Relaxed crystal structures

InAsO3 (R3m), relaxed in HSE06+D3:
{"group": "R3m", "cell": {"a": 5.776, "c": 7.876}, "sites": [["In", "3a", 0, 0, 0], ["As", "3a", 0, 0, 0.3583], ["O", "9b", 0.1887, 0.8113, 0.8913]]}

InAsO3 (Pnma), relaxed in HSE06+D3:
{"group": "Pnma", "cell": {"a": 6.061, "b": 7.823, "c": 5.126}, "sites": [["In", "4b", 0, 0, 0.5], ["As", "4c", 0.0086, 0.25, 0.9784], ["O", "4c", 0.062, 0.25, 0.3207], ["O", "8d", 0.1789, 0.076, 0.8662]]}

BiAlO3 (R3c), relaxed in HSE06+D3:
{"group": "R3c", "cell": {"a": 5.309, "c": 13.142}, "sites": [["Bi", "6a", 0, 0, 0], ["Al", "6a", 0, 0, 0.226], ["O", "18b", 0.1343, 0.3444, 0.2979]]}

TlAsSe3 (P21), relaxed in HSE06+D3:
{"group": "P2_1", "cell": {"a": 4.862, "b": 7.454, "c": 7.852, "beta": 100.08}, "sites": [["Tl", "2a", 0.0477, 0, 0.1735], ["As", "2a", 0.2811, -0.0487, 0.76], ["Se", "2a", 0.0876, 0.6121, 0.4279], ["Se", "2a", 0.4204, 0.387, 0.4536], ["Se", "2a", 0.507, 0.6874, 0.0808]]}

AlAsO3 (R-3), relaxed in HSE06+D3:
{"group": "R-3", "cell": {"a": 4.722, "c": 18.627}, "sites": [["Al", "6c", 0, 0, 0.1668], ["As", "6c", 0, 0, 0.3997], ["O", "18f", 0.0005, 0.337, 0.5557]]}

AlAsO3 (Pnma), relaxed in HSE06+D3:
{"group": "Pnma", "cell": {"a": 5.493, "b": 7.184, "c": 4.835}, "sites": [["Al", "4b", 0, 0, 0.5], ["As", "4c", -0.0049, 0.25, 0.9826], ["O", "4c", 0.0367, 0.25, 0.3593], ["O", "8d", 0.1905, 0.0598, 0.8467]]}

InAsO3 (R-3), relaxed in HSE06+D3:
{"group": "R-3", "cell": {"a": 5.213, "c": 18.57}, "sites": [["In", "6c", 0, 0, 0.167], ["As", "6c", 0, 0, 0.3938], ["O", "18f", 0.0014, 0.3095, 0.5632]]}
